Relaxed point defects in K3DyAs2S8 (C2/c)

Each is one defect in a periodic cell, named by the atoms that it adds and removes. Nearby atoms may have rearranged, and its site needn't be the most stable one. Unless it was free, the lattice is the bulk crystal's, which may come from another functional.

P in place of one S atom (As8Dy4K12PS31, charge -1), relaxed in r2SCAN+rVV10:
56
Lattice="-10.3074 0 -0.1041 -5.1537 -9.2592 -0.0521 2.3248 0 15.6388" pbc="T T T"
S -10.25 -6.59 0.028
P -3.404 -5.99 0.61
As -3.245 -2.202 0.72
S -3.045 -0.088 0.882
S -9.066 -3.329 1.127
Dy -11.355 -4.809 1.784
K -6.181 -4.883 1.866
K -6.153 -0.107 1.876
S -3.101 -3.084 2.707
S -9.295 -0.212 2.813
As -9.027 -2.312 3.039
S -8.957 -6.096 3.35
S -12.338 -6.673 3.571
K -7.171 -9.223 3.786
S -7.112 -2.678 4.028
S -10.46 -3.255 4.386
As -10.458 -7.027 4.614
S -10.174 -9.132 4.818
S -5.901 -6.003 5.006
K -13.299 -9.19 5.694
Dy -8.172 -4.539 5.765
K -3 -4.38 5.753
S -10.44 -6.002 6.541
S -6.09 -9.106 6.745
As -5.843 -6.998 6.935
S -5.764 -3.209 7.279
S -9.173 -2.704 7.572
K -3.992 -0.007 7.771
S -3.947 -6.594 7.919
S -7.355 -6.064 8.194
As -7.271 -2.27 8.536
S -7.059 -0.158 8.705
S -2.691 -3.299 8.979
Dy -4.957 -4.755 9.712
K -10.108 -4.921 9.755
K 0.136 -0.145 9.76
S -7.177 -3.237 10.477
S -2.989 -0.198 10.68
As -2.681 -2.295 10.914
S -2.665 -6.087 11.094
S -6.04 -6.613 11.428
K -11.145 -9.137 11.615
S -0.786 -2.636 11.913
S -4.146 -3.259 12.194
As -4.129 -7.013 12.408
S -3.882 -9.114 12.636
S -9.925 -6.067 12.795
K -7.048 -9.059 13.575
K -7.03 -4.375 13.576
Dy -1.763 -4.544 13.725
S -4.044 -6.031 14.339
S -10.085 -9.128 14.536
As -9.94 -6.987 14.832
S -9.743 -3.137 14.971
S -2.839 -2.646 15.429
K -2.81 -9.002 15.582

P in place of one S atom (As8Dy4K12PS31, charge +1), loosely relaxed in r2SCAN+rVV10:
56
Lattice="-10.3074 0 -0.1041 -5.1537 -9.2592 -0.0521 2.3248 0 15.6388" pbc="T T T"
K -5.089 -9.065 0.031
S -10.221 -6.63 -0.038
S -13.659 -6.132 0.261
As -3.243 -2.255 0.717
S -3.019 -0.149 0.861
S -9.464 -2.9 1.238
Dy -11.411 -4.831 1.594
K -6.121 -0.118 1.854
K -6.072 -4.871 2.061
S -3.071 -3.188 2.691
S -14.36 -9.164 2.913
S -9.141 -5.513 3.244
As -9.035 -2.007 3.169
S -12.346 -6.494 3.542
K -7.064 -9.239 3.764
S -7.136 -2.509 4.091
As -10.409 -6.767 4.5
S -9.97 -8.847 4.627
S -10.527 -2.762 4.864
S -6.286 -6.257 5.095
K -13.032 -8.726 5.657
K -3.132 -4.456 5.847
Dy -8.1 -4.467 5.881
S -10.411 -5.916 6.488
P -0.065 -1.534 6.638
As -6.253 -7.208 7.141
S -5.846 -3.082 7.082
K -3.905 -0.394 7.596
S -4.203 -6.707 7.884
S -9.342 -2.757 7.919
S -7.45 -5.751 8.386
S -12.172 -9.254 8.538
As -7.139 -2.102 8.533
S -2.81 -3.437 8.928
K -10.387 -5.315 9.641
Dy -5.016 -4.899 9.726
K 0.198 -0.04 9.856
S -6.818 -2.919 10.491
S -2.952 -0.273 10.537
As -2.687 -2.374 10.829
S -2.739 -6.158 11.187
K -11.14 -9.122 11.547
S -6.1 -6.671 11.542
S -0.757 -2.766 11.754
S -4.086 -3.264 12.242
As -4.197 -7.04 12.543
S -9.891 -6.035 12.731
S -3.871 -9.131 12.767
K -6.982 -4.294 13.541
K -1.857 -0.029 13.538
Dy -1.837 -4.536 13.608
S -4.122 -5.946 14.417
S -10.055 -9.168 14.484
As -9.806 -7.065 14.637
S -9.816 -3.255 14.902
S -2.844 -2.735 15.468

P in place of one S atom (As8Dy4K12PS31, charge +3), relaxed in r2SCAN+rVV10:
56
Lattice="-10.3074 0 -0.1041 -5.1537 -9.2592 -0.0521 2.3248 0 15.6388" pbc="T T T"
K -15.338 -9.078 -0.135
S -10.232 -6.544 -0.079
S -13.606 -6.089 0.317
As -3.217 -2.245 0.792
S -2.859 -0.16 1.038
S -9.017 -3.317 1.156
K -11.084 -9.165 1.445
Dy -11.362 -4.796 1.703
K -5.97 -5.019 1.815
S -3.197 -3.298 2.72
As -8.534 -3.36 3.243
S -9.036 -6.411 3.385
S -12.484 -6.797 3.532
S -7.789 -1.213 3.682
K -1.682 -0.433 3.926
S -10.48 -3.406 4.261
As -10.648 -7.13 4.569
P -6.004 -1.869 4.575
S -4.83 -0.153 4.577
S -6.061 -5.991 5.053
K -13.926 -8.637 5.742
Dy -8.446 -4.779 5.832
K -3.049 -4.392 5.822
S -6.188 -2.812 6.447
S -10.509 -6.446 6.6
S -6.488 -8.904 6.966
As -6.057 -6.825 7.068
S -9.391 -2.676 7.485
K -4.229 -0.303 7.842
S -4.12 -6.458 7.981
S -12.473 -9.162 8.325
S -7.393 -5.59 8.283
As -7.501 -1.993 8.291
S -2.977 -3.218 8.949
K -10.382 -4.884 9.655
K 0.011 -0.088 9.861
Dy -4.967 -4.811 9.971
S -6.775 -2.759 10.174
S -3.102 -0.107 10.711
As -2.847 -2.199 10.902
S -2.729 -6.069 11.215
K -11.285 -8.941 11.401
S -6.119 -6.644 11.59
S -0.912 -2.635 11.808
S -4.233 -3.196 12.279
As -4.188 -7.031 12.542
S -3.88 -9.121 12.721
S -9.918 -5.854 12.714
K -7.025 -4.238 13.543
K -6.955 -9.193 13.596
Dy -1.88 -4.473 13.634
S -10.091 -9.047 14.308
S -4.096 -5.978 14.433
As -9.811 -6.959 14.57
S -9.73 -3.208 15.053
S -2.811 -2.605 15.472

P in place of one S atom (As8Dy4K12PS31, atomic moments summing to 0.5 μB), loosely relaxed in r2SCAN+rVV10:
56
Lattice="-10.3074 0 -0.1041 -5.1537 -9.2592 -0.0521 2.3248 0 15.6388" pbc="T T T"
S -10.173 -6.603 -0.088
S -13.573 -5.998 0.257
As -3.214 -2.177 0.713
S -3.122 -0.063 0.788
S -8.865 -3.255 0.998
Dy -11.157 -4.682 1.559
K -6.367 -0.319 1.876
K -6.106 -4.756 2.105
S -2.905 -3.081 2.675
S -9.442 -0.217 2.765
As -9.443 -2.391 3.047
S -9.019 -5.728 3.279
S -12.306 -6.478 3.391
K -7.221 -8.931 3.621
S -7.521 -2.594 4.249
As -10.465 -6.833 4.484
S -10.145 -8.926 4.695
S -6.041 -6.36 5.14
K -13.303 -8.796 5.402
S -1.188 -1.968 5.72
K -3.118 -4.515 5.763
Dy -7.988 -4.681 5.85
S -10.468 -5.801 6.398
S -5.783 -3.237 7.136
As -6.048 -7.281 7.2
P -0.097 -1.272 7.224
K -3.778 -0.61 7.485
S -9.213 -2.988 7.853
S -4.04 -6.68 7.974
S -7.397 -5.909 8.396
S -7.12 -0.069 8.375
As -7.136 -2.173 8.466
S -2.743 -3.456 8.944
K -10.349 -5.332 9.638
Dy -4.978 -4.867 9.73
K -4.902 -9.217 9.962
S -6.727 -2.842 10.464
S -2.955 -0.242 10.463
As -2.666 -2.336 10.81
S -2.695 -6.102 11.24
K -11.158 -9.015 11.44
S -6.06 -6.613 11.577
S -0.734 -2.683 11.755
S -4.057 -3.206 12.243
As -4.163 -6.956 12.606
S -9.842 -5.948 12.717
S -3.85 -9.051 12.817
K -7.048 -9.237 13.445
Dy -1.779 -4.476 13.628
K -6.927 -4.237 13.573
S -10.078 -9.081 14.416
S -4.088 -5.843 14.45
As -9.778 -6.986 14.632
S -9.734 -3.106 14.901
S -2.81 -2.734 15.498
K -7.908 -0.331 15.531

P in place of one S atom (As8Dy4K12PS31, charge +2, atomic moments summing to 0.7 μB), loosely relaxed in r2SCAN+rVV10:
56
Lattice="-10.3074 0 -0.1041 -5.1537 -9.2592 -0.0521 2.3248 0 15.6388" pbc="T T T"
K -15.252 -9.011 -0.053
S -13.63 -6.118 0.221
As -3.192 -2.215 0.712
S -2.791 -0.134 0.923
S -9.56 -2.863 1.158
K -10.92 -9.031 1.541
Dy -11.439 -4.844 1.673
K -5.801 -4.981 2.025
S -3.106 -3.214 2.654
As -8.597 -3.247 3.074
S -9.338 -6.188 3.258
S -12.757 -6.463 3.575
S -7.567 -1.246 3.582
K -1.645 -0.363 3.883
As -10.878 -7.068 4.539
S -10.295 -3.139 4.473
P -5.862 -2.098 4.517
S -4.668 -0.482 4.699
S -6.46 -6.284 4.994
K -13.782 -8.707 5.7
K -2.895 -4.098 5.833
Dy -8.573 -4.751 5.866
S -6.293 -2.98 6.435
S -10.651 -6.277 6.594
S -6.301 -9.052 7.048
As -6.089 -6.931 7.045
S -4.112 -6.359 7.764
S -9.415 -2.761 7.756
K -4.165 -0.117 7.803
S -12.425 -9.241 8.348
S -7.407 -5.741 8.325
As -7.453 -2.087 8.33
S -2.97 -3.272 8.942
K -10.431 -5.045 9.658
Dy -4.956 -4.904 9.916
K 0.107 -0.146 9.947
S -6.657 -2.812 10.214
S -3.075 -0.15 10.698
As -2.826 -2.246 10.876
S -2.737 -6.143 11.239
K -11.262 -9.028 11.433
S -6.108 -6.685 11.615
S -0.893 -2.681 11.783
S -4.193 -3.246 12.265
As -4.195 -7.036 12.61
S -9.9 -5.881 12.662
S -3.851 -9.12 12.838
K -6.95 -9.246 13.561
Dy -1.878 -4.477 13.635
K -6.977 -4.17 13.587
S -10.028 -9.07 14.351
As -9.782 -6.968 14.522
S -4.138 -5.918 14.467
S -9.831 -3.259 14.892
S -7.891 -6.512 15.502
S -2.833 -2.602 15.491

One S vacancy (As8Dy4K12S31, charge +2), loosely relaxed in r2SCAN+rVV10:
55
Lattice="-10.3074 0 -0.1041 -5.1537 -9.2592 -0.0521 2.3248 0 15.6388" pbc="T T T"
S -10.358 -6.649 0.205
As -3.444 -2.477 0.843
S -9.168 -3.1 1.047
S -2.985 -0.407 0.968
K -6.277 -4.933 1.935
K -6.111 -0.161 1.93
Dy -11.246 -4.582 2.071
S -3.432 -3.509 2.742
S -9.227 -0.012 2.782
As -9.022 -2.115 3.005
S -9.037 -5.964 3.18
S -12.376 -6.524 3.608
K -7.101 -9.107 3.842
S -7.136 -2.598 3.953
S -10.545 -3.003 4.291
As -10.446 -6.961 4.536
S -10.151 -9.048 4.749
S -5.983 -6.009 5.047
K -13.296 -9.07 5.721
Dy -8.112 -4.421 5.809
K -3.003 -4.307 5.888
S -10.335 -5.94 6.443
S -6.086 -9.097 6.786
As -5.875 -6.995 6.991
S -5.853 -3.216 7.235
S -9.219 -2.63 7.552
K -9.14 -9.177 7.712
S -3.966 -6.553 7.953
S -7.332 -6.054 8.319
As -7.312 -2.237 8.526
S -7.04 -0.137 8.699
S -2.874 -3.193 8.971
K -10.221 -4.896 9.508
Dy -5.056 -4.774 9.721
K 0.191 -0.057 9.755
S -7.244 -3.231 10.476
S -2.91 -0.082 10.734
As -2.698 -2.188 10.865
S -2.63 -5.986 11.16
K -5.933 -0.213 11.555
S -5.942 -6.577 11.717
S -0.75 -2.634 11.774
S -4.17 -3.101 12.226
As -3.973 -7.042 12.513
S -3.711 -9.148 12.606
S -9.861 -6.048 12.718
Dy -1.974 -4.336 13.468
K -6.95 -4.276 13.641
K -1.604 -0.056 13.619
As -9.474 -7.191 14.416
S -10.072 -9.163 14.506
S -3.697 -6.166 14.516
S -10.096 -3.749 15.155
S -3.01 -2.699 15.434
K -8.022 -0.177 15.524

One S vacancy (As8Dy4K12S31, charge -2), loosely relaxed in r2SCAN+rVV10:
55
Lattice="-10.3074 0 -0.1041 -5.1537 -9.2592 -0.0521 2.3248 0 15.6388" pbc="T T T"
S -10.476 -6.54 0.056
S -2.937 -0.017 0.8
As -3.362 -2.166 1.017
S -9.024 -3.209 1.09
K -6.435 -4.883 1.754
K -6.042 -0.011 1.828
Dy -11.206 -4.78 1.925
S -3.476 -4.68 2.697
S -9.123 -0.1 2.782
As -9.007 -2.213 3.02
S -12.775 -6.338 3.413
S -9.042 -6.106 3.377
K -6.973 -8.851 3.684
S -7.191 -2.728 4.089
S -10.648 -3.044 4.196
As -10.491 -7.39 4.606
S -4.584 -0.191 4.849
S -5.975 -5.98 5.054
K -13.144 -9.114 5.692
Dy -8.317 -4.697 5.759
K -3.004 -4.261 5.771
S -10.358 -6.25 6.592
S -5.995 -9.093 6.725
As -5.821 -6.985 6.965
S -5.746 -3.237 7.355
S -9.177 -2.713 7.532
K -9.083 -9.184 7.713
S -3.913 -6.538 7.921
S -7.291 -6.109 8.311
As -7.29 -2.314 8.55
S -7.042 -0.202 8.744
S -2.685 -3.225 8.96
K -4.97 -9.253 9.707
K -10.131 -4.911 9.675
Dy -4.949 -4.728 9.744
S -7.253 -3.297 10.492
S -2.92 -0.084 10.679
As -2.644 -2.19 10.866
S -2.641 -6.018 11.055
K -11.076 -8.99 11.614
S -5.941 -6.495 11.654
S -0.706 -2.529 11.791
S -4.127 -3.139 12.13
As -3.978 -6.962 12.488
S -3.822 -9.076 12.619
S -9.908 -5.963 12.727
K -7.17 -4.345 13.646
Dy -1.662 -4.28 13.641
K -7.146 -8.981 13.663
S -3.669 -6.028 14.43
S -10.267 -8.968 14.559
As -10.234 -6.792 14.821
S 0.419 -3.328 15.288
S -2.856 -2.547 15.348
K -8.01 -0.443 15.48

One S vacancy (As8Dy4K12S31, charge +1, atomic moments summing to 0.6 μB), relaxed in r2SCAN+rVV10:
55
Lattice="-10.3074 0 -0.1041 -5.1537 -9.2592 -0.0521 2.3248 0 15.6388" pbc="T T T"
S -10.398 -6.618 0.187
As -3.413 -2.509 0.796
S -2.977 -0.438 0.989
S -9.116 -3.133 1.057
K -6.298 -4.906 1.858
K -6.105 -0.128 1.893
Dy -11.195 -4.677 1.997
S -3.399 -3.606 2.673
S -9.237 -0.035 2.8
As -9.004 -2.137 3.003
S -8.962 -5.988 3.296
S -12.347 -6.527 3.649
K -7.099 -9.084 3.842
S -7.119 -2.603 3.969
S -10.513 -3.058 4.277
As -10.431 -6.969 4.588
S -10.149 -9.065 4.767
S -5.92 -5.98 5.037
K -13.284 -9.093 5.728
Dy -8.113 -4.45 5.795
K -2.984 -4.263 5.877
S -10.34 -5.957 6.5
S -6.076 -9.079 6.771
As -5.845 -6.973 6.974
S -5.838 -3.206 7.231
S -9.211 -2.655 7.554
K -9.144 -9.17 7.718
S -3.941 -6.554 7.946
S -7.313 -6.054 8.296
As -7.306 -2.253 8.529
S -7.046 -0.15 8.712
S -2.829 -3.206 8.958
K -10.148 -4.939 9.605
Dy -5.018 -4.761 9.727
K 0.168 -0.051 9.755
S -7.233 -3.243 10.472
S -2.951 -0.078 10.705
As -2.701 -2.179 10.856
S -2.641 -6.03 11.109
K -5.956 -0.13 11.618
S -5.953 -6.564 11.658
S -0.75 -2.583 11.754
S -4.152 -3.149 12.177
As -3.999 -7.033 12.493
S -3.792 -9.142 12.62
S -9.891 -6.04 12.741
Dy -1.844 -4.397 13.415
K -6.956 -9.108 13.628
K -7.035 -4.351 13.641
S -10.113 -9.148 14.53
S -3.691 -6.127 14.468
As -9.914 -7.026 14.686
S -9.989 -3.682 15.114
S -2.947 -2.723 15.342
K -7.992 -0.229 15.507

One K vacancy (As8Dy4K11S32, charge -1), relaxed in r2SCAN+rVV10:
55
Lattice="-10.3074 0 -0.1041 -5.1537 -9.2592 -0.0521 2.3248 0 15.6388" pbc="T T T"
K -5.159 -8.96 0.033
S -10.247 -6.595 0.048
S -3.354 -6.061 0.478
As -3.242 -2.239 0.706
S -3.082 -0.113 0.807
S -9.241 -3.117 1.1
Dy -11.291 -4.762 1.829
K -6.172 -0.267 1.902
S -2.904 -2.987 2.711
S -9.31 -0.149 2.914
As -9.062 -2.261 3.079
S -8.956 -6.062 3.275
S -12.343 -6.646 3.57
K -7.176 -8.994 3.725
S -7.131 -2.688 3.98
S -10.452 -3.276 4.426
As -10.437 -7.003 4.549
S -10.156 -9.108 4.77
S -5.937 -6.029 4.996
K -13.267 -9.17 5.72
Dy -8.155 -4.518 5.727
K -3.092 -4.367 5.684
S -10.405 -6.015 6.492
S -6.095 -9.111 6.742
As -5.856 -7.001 6.926
S -5.78 -3.211 7.273
S -9.178 -2.691 7.561
K -9.146 -9.254 7.684
S -3.951 -6.588 7.91
S -7.341 -6.064 8.226
As -7.283 -2.28 8.541
S -7.045 -0.17 8.726
S -2.728 -3.314 8.961
K -10.136 -4.93 9.672
Dy -4.986 -4.782 9.704
K 0.155 -0.1 9.766
S -7.203 -3.261 10.48
S -2.981 -0.188 10.648
As -2.691 -2.288 10.874
S -2.668 -6.064 11.131
S -6.027 -6.615 11.485
K -11.142 -9.248 11.615
S -0.796 -2.654 11.872
S -4.148 -3.217 12.192
As -4.114 -6.998 12.468
S -3.846 -9.103 12.678
S -9.929 -6.055 12.787
K -7.02 -9.164 13.524
Dy -1.817 -4.503 13.699
K -6.901 -4.337 13.667
S -4.05 -6.003 14.386
S -10.086 -9.115 14.56
As -9.84 -7.002 14.751
S -9.81 -3.251 14.914
S -2.86 -2.775 15.538

One Dy vacancy (As8Dy3K12S32, charge -3), loosely relaxed in r2SCAN+rVV10:
55
Lattice="-10.3074 0 -0.1041 -5.1537 -9.2592 -0.0521 2.3248 0 15.6388" pbc="T T T"
S -10.569 -6.712 0.073
As -3.351 -2.422 0.809
S -2.989 -0.298 0.97
S -8.934 -3.384 1.074
K -6.165 -5.019 1.889
K -6.152 -0.148 1.895
S -3.393 -3.361 2.714
S -9.332 -0.299 2.796
As -8.969 -2.423 2.968
S -12.09 -6.736 3.626
K -2.034 -0.534 3.917
S -8.363 -6.522 3.974
S -7.029 -2.693 3.963
S -10.257 -3.316 4.481
As -10.322 -7.14 4.708
S -4.992 -0.018 5.025
S -5.521 -5.596 5.095
K -13.225 -9.22 5.603
K -2.645 -4.424 5.672
Dy -8.061 -4.47 5.794
S -10.368 -6.036 6.645
S -5.957 -8.893 6.657
As -5.657 -6.795 6.883
S -5.724 -3.032 7.408
S -9.153 -2.577 7.582
K -9.041 -8.853 7.736
S -3.841 -6.452 8.019
S -7.229 -5.962 8.169
As -7.293 -2.146 8.608
S -7.075 -0.026 8.733
S -2.647 -3.234 8.919
K -5.005 -9.184 9.72
K -10.12 -4.802 9.674
Dy -4.983 -4.606 9.719
S -7.278 -3.16 10.532
S -2.963 -0.057 10.656
As -2.668 -2.164 10.811
S -2.756 -5.987 11.218
S -6.137 -6.488 11.383
K -11.266 -8.92 11.579
S -0.796 -2.542 11.835
S -4.189 -3.065 12.064
As -4.316 -6.801 12.524
S -9.925 -6.063 12.646
S -4.005 -8.893 12.79
Dy -1.916 -4.461 13.602
K -7.066 -9.184 13.692
K -7.354 -4.45 13.735
S -4.475 -5.574 14.295
S -4.975 -0.023 14.415
As -9.988 -7.139 14.599
S 0.273 -3.324 14.95
S -1.649 -6.51 15.411
S -2.963 -2.7 15.444
K -7.939 -0.573 15.503

One Dy vacancy (As8Dy3K12S32, charge -2, atomic moments summing to 0.6 μB), relaxed in r2SCAN+rVV10:
55
Lattice="-10.3074 0 -0.1041 -5.1537 -9.2592 -0.0521 2.3248 0 15.6388" pbc="T T T"
S -10.616 -6.608 0.137
As -3.366 -2.445 0.805
S -3.006 -0.323 0.997
S -8.949 -3.397 1.071
K -6.168 -5.049 1.883
K -6.146 -0.151 1.903
S -3.369 -3.422 2.699
S -9.33 -0.306 2.806
As -8.954 -2.427 2.972
S -12.025 -6.655 3.539
S -7.009 -2.681 3.944
K -2.046 -0.556 3.943
S -8.317 -6.518 3.968
S -10.248 -3.356 4.452
As -10.281 -7.091 4.693
S -10.209 -9.229 4.941
S -5.509 -5.629 5.09
K -13.266 -9.169 5.633
K -2.668 -4.404 5.722
Dy -8.019 -4.455 5.81
S -10.363 -6.013 6.618
S -5.985 -8.911 6.667
As -5.671 -6.816 6.892
S -5.738 -3.048 7.362
S -9.154 -2.578 7.562
K -9.06 -8.889 7.739
S -3.85 -6.473 8.019
S -7.238 -5.965 8.167
As -7.287 -2.142 8.582
S -7.064 -0.028 8.73
S -2.673 -3.216 8.932
K -5.002 -9.213 9.722
K -10.129 -4.8 9.667
Dy -4.987 -4.616 9.714
S -7.266 -3.155 10.506
S -2.967 -0.053 10.675
As -2.682 -2.159 10.83
S -2.751 -5.993 11.216
S -6.132 -6.508 11.377
K -11.232 -8.997 11.596
S -0.807 -2.556 11.848
S -4.194 -3.075 12.09
As -4.308 -6.824 12.511
S -9.933 -6.05 12.666
S -3.979 -8.911 12.786
Dy -1.952 -4.462 13.583
K -7.023 -9.177 13.673
K -7.327 -4.417 13.661
S -4.485 -5.615 14.299
S -10.059 -9.228 14.43
As -10.022 -7.081 14.616
S 0.272 -3.35 14.964
S -1.679 -6.495 15.432
S -2.977 -2.706 15.451
K -7.938 -0.542 15.509

One interstitial S atom (As8Dy4K12S33, charge -2), loosely relaxed in r2SCAN+rVV10:
57
Lattice="-10.3074 0 -0.1041 -5.1537 -9.2592 -0.0521 2.3248 0 15.6388" pbc="T T T"
S -10.297 -6.682 0.048
S -11.518 -2.759 0.239
S -3.227 -5.907 0.58
As -3.229 -2.245 0.942
S -8.772 -3.653 1.096
S -3.241 -0.102 1.09
K -6.005 -4.973 1.856
Dy -11.266 -4.855 1.92
K -6.223 -0.181 1.922
S -9.323 -0.332 2.622
S -3.39 -3.334 2.845
As -8.948 -2.418 2.875
S -8.947 -6.165 3.346
S -12.347 -6.7 3.695
K -1.985 -0.397 3.891
S -7.093 -2.669 3.965
S -10.455 -3.263 4.224
As -10.421 -7.105 4.629
S -10.193 -9.213 4.785
S -5.794 -5.899 4.991
K -13.382 -9.251 5.608
Dy -8.118 -4.501 5.753
K -2.875 -4.36 5.92
S -10.349 -6.043 6.518
S -6.138 -9.006 6.713
As -5.808 -6.904 6.917
S -5.87 -3.092 7.077
S -9.246 -2.742 7.524
K -4.09 -0.24 7.694
S -3.941 -6.557 7.959
S -7.293 -5.909 8.136
As -7.338 -2.235 8.44
S -7.206 -0.11 8.655
S -2.908 -2.915 8.817
K -10.018 -6.34 9.679
Dy -4.836 -4.551 9.716
K -0.035 -0.198 9.719
S -7.087 -3.157 10.378
S -8.633 -9.042 10.556
As -2.632 -1.841 10.808
S -2.703 -6.057 11.048
S -10.637 -3.651 11.013
S -6.096 -6.4 11.435
K -6.237 -0.354 11.771
S -4.084 -3.054 12.108
As -4.224 -6.945 12.375
S -4.147 -9.085 12.585
S -10.039 -6.21 12.842
S 0.148 -2.699 12.882
Dy -1.847 -4.442 13.209
K -7.45 -4.291 13.473
K -7.215 -9.215 13.552
S -3.968 -5.95 14.302
S -10.311 -9.197 14.702
As -9.936 -7.09 14.803
S -2.63 -2.76 15.36
K -3.098 -8.891 15.53

One interstitial S atom (As8Dy4K12S33, charge -1, atomic moments summing to 0.7 μB), loosely relaxed in r2SCAN+rVV10:
57
Lattice="-10.3074 0 -0.1041 -5.1537 -9.2592 -0.0521 2.3248 0 15.6388" pbc="T T T"
K -5.395 -8.821 -0.049
S -10.269 -6.619 0
S -11.473 -2.687 0.242
S -3.229 -5.732 0.305
As -3.214 -2.179 0.907
S -8.751 -3.595 1.119
S -3.259 -0.046 1.085
K -5.977 -4.933 1.875
Dy -11.242 -4.799 1.893
K -6.215 -0.2 1.933
S -9.293 -0.296 2.667
S -3.356 -3.31 2.785
As -8.937 -2.381 2.917
S -8.99 -6.137 3.293
S -12.393 -6.686 3.583
K -1.987 -0.334 3.89
S -7.094 -2.668 4.031
S -10.464 -3.24 4.224
As -10.482 -7.059 4.571
S -10.217 -9.154 4.806
S -5.893 -6.025 4.968
K -13.372 -9.233 5.639
Dy -8.16 -4.547 5.74
K -3.006 -4.394 5.815
S -10.46 -5.972 6.45
S -6.129 -9.116 6.747
As -5.85 -7.007 6.904
S -5.868 -3.178 7.179
S -9.286 -2.829 7.571
K -4.085 -0.327 7.718
S -3.97 -6.61 7.92
S -7.341 -6.024 8.127
As -7.386 -2.314 8.492
S -7.202 -0.196 8.695
S -2.843 -3.11 8.854
K -10.085 -5.871 9.566
Dy -4.937 -4.672 9.679
K 0.001 -0.122 9.755
S -7.169 -3.268 10.421
S -8.417 -9.163 10.569
As -2.733 -2.033 10.801
S -2.697 -6.059 11.053
S -0.416 -3.245 11.26
S -6.092 -6.516 11.411
K -6.145 -0.327 11.751
S -4.138 -3.154 12.132
As -4.207 -6.959 12.384
S -4.064 -9.086 12.639
S -9.981 -6.307 12.679
S 0.217 -2.736 13.13
Dy -1.795 -4.551 13.336
K -7.268 -4.305 13.509
K -7.14 -9.197 13.596
S -4.055 -5.928 14.298
S -10.267 -9.124 14.699
As -9.87 -7.027 14.711
S -2.625 -2.725 15.326

One interstitial K atom (As8Dy4K13S32, charge +1), relaxed in r2SCAN+rVV10:
57
Lattice="-10.3074 0 -0.1041 -5.1537 -9.2592 -0.0521 2.3248 0 15.6388" pbc="T T T"
K -5.139 -9.209 -0.01
S -10.241 -6.561 0.106
S -3.34 -6.044 0.545
As -3.276 -2.236 0.701
S -3.08 -0.123 0.817
S -9.08 -3.198 1.128
Dy -11.299 -4.707 1.833
K -6.187 -4.878 1.895
K -6.044 -0.164 2.052
S -3.133 -3.1 2.699
S -9.247 -0.089 2.855
As -9.02 -2.189 3.051
S -8.98 -5.981 3.337
S -12.305 -6.702 3.518
K -7.15 -9.06 3.732
S -7.097 -2.604 4.034
S -10.462 -3.136 4.378
As -10.468 -6.856 4.65
S -6.021 -6.044 4.998
S -10.062 -8.905 5.133
K -3.234 -4.586 5.549
K -13.231 -9.201 5.745
Dy -8.18 -4.427 5.761
S -10.615 -5.62 6.449
S -5.965 -9.114 6.712
As -5.842 -7.01 6.935
K -3.286 -1.445 7.237
S -5.79 -3.251 7.354
S -9.195 -2.716 7.647
S -3.944 -6.59 7.899
K -9.787 -7.964 8.203
S -7.348 -6.064 8.205
As -7.299 -2.306 8.622
S -7.159 -0.201 8.845
S -2.522 -3.73 9.082
Dy -4.963 -4.885 9.792
K 0.116 -0.102 9.816
K -9.917 -4.774 9.963
S -3.055 -0.426 10.351
S -7.141 -3.285 10.552
As -2.65 -2.466 10.86
S -2.672 -6.174 11.181
S -6.035 -6.702 11.534
K -5.968 -0.251 11.806
S -0.809 -2.613 11.986
S -4.143 -3.309 12.191
As -4.11 -7.115 12.512
S -3.876 -9.213 12.719
S -9.964 -6.158 12.846
K -7.085 -9.165 13.468
Dy -1.817 -4.576 13.704
K -6.937 -4.395 13.651
S -4.036 -6.083 14.425
S -10.042 -9.152 14.709
As -9.831 -7.04 14.834
S -9.775 -3.237 14.99
S -2.871 -2.724 15.438

One interstitial Dy atom (As8Dy5K12S32, charge +3), loosely relaxed in r2SCAN+rVV10:
57
Lattice="-10.3074 0 -0.1041 -5.1537 -9.2592 -0.0521 2.3248 0 15.6388" pbc="T T T"
S -5.262 -3.379 0.022
S -3.538 -0.472 0.171
S -3.717 -6.522 0.324
S -10.476 -6.873 0.443
As -3.298 -2.586 0.664
S -9.113 -3.351 1.073
K -6.516 -5.358 1.929
Dy -11.193 -4.789 2.1
K -6.191 -0.182 2.209
S -2.753 -2.79 2.714
S -9.384 -0.187 2.7
As -9.043 -2.264 2.979
S -9.063 -6.128 3.415
S -12.442 -6.606 3.739
K -7.26 -8.998 3.813
S -7.119 -2.694 3.897
S -10.436 -3.196 4.397
As -10.559 -6.986 4.782
S -5.906 -5.889 4.937
S -10.225 -9.062 5.062
K -13.409 -9.18 5.625
K -3.079 -4.176 5.672
Dy -8.148 -4.445 5.763
S -10.441 -5.831 6.611
S -6.133 -8.973 6.728
As -5.777 -6.884 6.856
S -5.692 -2.975 7.14
S -9.095 -2.588 7.576
S -3.835 -6.44 7.736
K -9.068 -8.819 7.976
S -7.25 -5.867 8.137
As -7.176 -2.038 8.443
S -12.202 -9.192 8.558
S -2.561 -2.992 8.989
Dy -4.935 -4.565 9.355
K 0.138 -0.16 9.63
K -9.907 -4.749 9.726
S -6.932 -2.991 10.405
S -5.835 -6.523 10.966
As -2.569 -2.352 11.002
S -2.354 -6.146 11.112
S -2.954 -0.234 11.303
K -11.307 -9.171 11.53
As -4.059 -6.982 12.149
S -3.998 -3.417 12.318
S -0.792 -2.708 12.264
S -4.006 -9.076 12.516
S -9.745 -6.447 12.925
K -7.051 -4.037 13.439
K -6.813 -7.626 13.509
Dy -1.762 -4.983 13.623
Dy -2.915 -1.409 13.871
S -4.273 -5.999 14.12
S -5.083 -0.198 14.764
As -9.941 -7.274 14.931
S -9.853 -3.694 15.024
K 2.06 -0.263 15.564
